Relaxed crystal structures

CuGa2Se3Cl (Cm), relaxed in r2SCAN+rVV10:
{"group": "Cm", "cell": {"a": 12.695, "b": 3.849, "c": 6.831, "beta": 98.91}, "sites": [["Cu", "2a", 0, 0, 0], ["Ga", "2a", 0.2476, 0, 0.7411], ["Ga", "2a", 0.492, 0, 0.4879], ["Se", "2a", 0.4382, 0, 0.8124], ["Se", "2a", 0.6877, 0, 0.535], ["Se", "2a", 0.9276, 0, 0.297], ["Cl", "2a", 0.1879, 0, 0.0303]]}

CuGaSnSe4 (I-4), relaxed in r2SCAN+rVV10:
{"group": "I-4", "cell": {"a": 5.62, "c": 10.947}, "sites": [["Cu", "2a", 0, 0, 0], ["Sn", "2b", 0, 0, 0.5], ["Ga", "2c", 0, 0.5, 0.25], ["Se", "8g", 0.2495, 0.2267, 0.1361]]}

HgInGaTe4 (I-4), relaxed in r2SCAN+rVV10:
{"group": "I-4", "cell": {"a": 6.176, "c": 12.194}, "sites": [["Hg", "2a", 0, 0, 0], ["Ga", "2b", 0, 0, 0.5], ["In", "2c", 0, 0.5, 0.25], ["Te", "8g", 0.2925, 0.2376, 0.1336]]}

Hg2InGa3Te8 (P-4), relaxed in r2SCAN+rVV10:
{"group": "P-4", "cell": {"a": 6.163, "c": 11.991}, "sites": [["In", "1a", 0, 0, 0], ["Ga", "1d", 0.5, 0.5, 0.5], ["Hg", "2g", 0, 0.5, 0.7451], ["Ga", "2g", 0, 0.5, 0.2559], ["Te", "4h", 0.2915, 0.7392, 0.8805], ["Te", "4h", 0.7784, 0.2494, 0.3922]]}

Ga3AsSe3 (Cm), relaxed in r2SCAN+rVV10:
{"group": "Cm", "cell": {"a": 12.976, "b": 3.88, "c": 6.788, "beta": 99.2}, "sites": [["Ga", "2a", 0, 0, 0], ["Ga", "2a", 0.2312, 0, 0.7666], ["Ga", "2a", 0.4937, 0, 0.5057], ["As", "2a", 0.4231, 0, 0.8158], ["Se", "2a", 0.6821, 0, 0.5429], ["Se", "2a", 0.9214, 0, 0.3096], ["Se", "2a", 0.1821, 0, 0.0817]]}

Hg2InGa3Te8 (C2), relaxed in r2SCAN+rVV10:
{"group": "C2", "cell": {"a": 8.718, "b": 11.989, "c": 8.721, "beta": 90.02}, "sites": [["In", "2a", 0, 0, 0], ["Ga", "2b", 0, 0.5023, 0.5], ["Hg", "4c", 0.7503, 0.7509, 0.7466], ["Ga", "4c", 0.7531, 0.2512, 0.7452], ["Te", "4c", 0.2776, 0.8826, 0.9851], ["Te", "4c", 0.0137, 0.1147, 0.2798], ["Te", "4c", 0.263, 0.3922, 0.4857], ["Te", "4c", 0.0158, 0.6149, 0.7609]]}

Hg2InGa3Te8 (P-4), relaxed in r2SCAN+rVV10:
{"group": "P-4", "cell": {"a": 6.214, "c": 11.903}, "sites": [["Hg", "1a", 0, 0, 0], ["Hg", "1d", 0.5, 0.5, 0.5], ["In", "1c", 0.5, 0.5, 0], ["Ga", "1b", 0, 0, 0.5], ["Ga", "2g", 0, 0.5, 0.2548], ["Te", "4h", 0.2655, 0.2408, 0.1471], ["Te", "4h", 0.7744, 0.7517, 0.636]]}
